Relaxed crystal structures

Ac2NI3 (C2/m), relaxed in vdW-DF-cx:
{"group": "C2/m", "cell": {"a": 18.601, "b": 4.286, "c": 12.23, "beta": 119.79}, "sites": [["Ac", "4i", 0.0817, 0, 0.4534], ["Ac", "4i", 0.3681, 0, 0.2196], ["N", "4i", 0.0706, 0, 0.6478], ["I", "4i", 0.1582, 0, 0.0156], ["I", "4i", 0.2645, 0, 0.3772], ["I", "4i", 0.45, 0, 0.7751]]}

Ac2NI3 (Pbcn), relaxed in vdW-DF-cx:
{"group": "Pbcn", "cell": {"a": 8.075, "b": 15.226, "c": 6.674}, "sites": [["Ac", "8d", 0.16, 0.0852, -0.0057], ["N", "4c", 0, 0.0022, 0.25], ["I", "4c", 0.5, 0.0318, 0.25], ["I", "8d", 0.8113, 0.1959, 0.987]]}

Ac2NI3 (P-1), relaxed in vdW-DF-cx:
{"group": "P-1", "cell": {"a": 9.406, "b": 9.548, "c": 11.112, "alpha": 110.19, "beta": 103.13, "gamma": 109.07}, "sites": [["Ac", "2i", 0.0347, 0.3874, 0.3438], ["Ac", "2i", 0.1529, 0.2624, 0.6584], ["Ac", "2i", 0.38, 0.591, 0.0817], ["Ac", "2i", 0.441, 0.6824, 0.7487], ["N", "2i", 0.1529, 0.4885, 0.5981], ["N", "2i", 0.3958, 0.4837, 0.853], ["I", "2i", 0.0677, 0.6279, 0.1856], ["I", "2i", 0.135, 0.0765, 0.3338], ["I", "2i", 0.1731, 0.2225, 0.045], ["I", "2i", 0.2897, 0.8558, 0.9805], ["I", "2i", 0.3039, -0.0358, 0.6578], ["I", "2i", 0.4381, 0.6242, 0.4163]]}

Zn2NI (Pnma), relaxed in vdW-DF-cx:
{"group": "Pnma", "cell": {"a": 6.351, "b": 6.233, "c": 7.878}, "sites": [["Zn", "4a", 0, 0, 0], ["Zn", "4c", 0.1504, 0.25, 0.3035], ["N", "4c", 0.9403, 0.25, 0.1266], ["I", "4c", 0.9186, 0.25, 0.6192]]}

La2NI3 (P-1), relaxed in vdW-DF-cx:
{"group": "P-1", "cell": {"a": 8.962, "b": 9.288, "c": 10.958, "alpha": 108, "beta": 104.73, "gamma": 99.9}, "sites": [["La", "2i", 0.0687, 0.4202, 0.3593], ["La", "2i", 0.2009, 0.269, 0.6725], ["La", "2i", 0.3536, 0.5757, 0.0626], ["La", "2i", 0.4048, 0.6527, 0.7313], ["N", "2i", 0.1507, 0.4809, 0.5948], ["N", "2i", 0.4004, 0.4766, 0.8531], ["I", "2i", 0.0433, 0.6393, 0.1768], ["I", "2i", 0.065, 0.0661, 0.3497], ["I", "2i", 0.2175, 0.2456, 0.0959], ["I", "2i", 0.2272, 0.8179, 0.9232], ["I", "2i", 0.4387, 1.0478, 0.7324], ["I", "2i", 0.4477, 0.655, 0.432]]}

Ac2NI3 (P-1), no spin, relaxed in vdW-DF-cx:
{"group": "P-1", "cell": {"a": 9.417, "b": 9.546, "c": 11.102, "alpha": 110.22, "beta": 103.09, "gamma": 109.12}, "sites": [["Ac", "2i", 0.0347, 0.3875, 0.3438], ["Ac", "2i", 0.1524, 0.2627, 0.659], ["Ac", "2i", 0.3815, 0.5923, 0.0826], ["Ac", "2i", 0.4408, 0.6825, 0.7488], ["N", "2i", 0.1528, 0.4888, 0.5983], ["N", "2i", 0.3956, 0.4839, 0.8531], ["I", "2i", 0.069, 0.6285, 0.186], ["I", "2i", 0.1348, 0.0771, 0.334], ["I", "2i", 0.1737, 0.2229, 0.0443], ["I", "2i", 0.2896, 0.856, 0.9805], ["I", "2i", 0.3048, -0.0343, 0.6583], ["I", "2i", 0.4378, 0.6239, 0.4165]]}

Nd2NI3 (P-1), relaxed in vdW-DF-cx:
{"group": "P-1", "cell": {"a": 8.846, "b": 9.144, "c": 10.862, "alpha": 107.57, "beta": 104.73, "gamma": 99.45}, "sites": [["Nd", "2i", 0.0703, 0.422, 0.362], ["Nd", "2i", 0.1978, 0.2701, 0.6751], ["Nd", "2i", 0.3543, 0.5743, 0.061], ["Nd", "2i", 0.3992, 0.6494, 0.7314], ["N", "2i", 0.1488, 0.478, 0.5951], ["N", "2i", 0.3995, 0.475, 0.8528], ["I", "2i", 0.0435, 0.6397, 0.1754], ["I", "2i", 0.0711, 0.0693, 0.3554], ["I", "2i", 0.2231, 0.2502, 0.1034], ["I", "2i", 0.2238, 0.8166, 0.9194], ["I", "2i", 0.443, 0.0554, 0.7374], ["I", "2i", 0.4399, 0.6591, 0.4386]]}

La2NI3 (Cmme), relaxed in vdW-DF-cx:
{"group": "Cmme", "cell": {"a": 6.287, "b": 17.382, "c": 7.401}, "sites": [["La", "8m", 0, 0.0671, 0.1793], ["N", "4a", 0.25, 0, 0], ["I", "8m", 0, 0.106, 0.6451], ["I", "4g", 0, 0.25, 0.1727]]}

ThNI (P4/nmm), relaxed in vdW-DF-cx:
{"group": "P4/nmm", "origin": 2, "cell": {"a": 4.093, "c": 9.09}, "sites": [["Th", "2c", 0.25, 0.25, 0.1253], ["N", "2a", 0.75, 0.25, 0], ["I", "2c", 0.25, 0.25, 0.6618]]}

ThNI (R-3m), relaxed in vdW-DF-cx:
{"group": "R-3m", "cell": {"a": 4.051, "c": 32.729}, "sites": [["Th", "6c", 0, 0, 0.1224], ["N", "6c", 0, 0, 0.1945], ["I", "6c", 0, 0, 0.385]]}

ThNI (Pmmn), relaxed in vdW-DF-cx:
{"group": "Pmmn", "origin": 2, "cell": {"a": 4.287, "b": 4.121, "c": 10.111}, "sites": [["Th", "2b", 0.25, 0.75, 0.1077], ["N", "2a", 0.25, 0.25, 0.9871], ["I", "2a", 0.25, 0.25, 0.351]]}

ThNI (Pnma), relaxed in vdW-DF-cx:
{"group": "Pnma", "cell": {"a": 7.658, "b": 4.045, "c": 9.939}, "sites": [["Th", "4c", 0.3359, 0.25, 0.0705], ["N", "4c", 0.1226, 0.25, 0.474], ["I", "4c", 0.0252, 0.25, 0.8262]]}
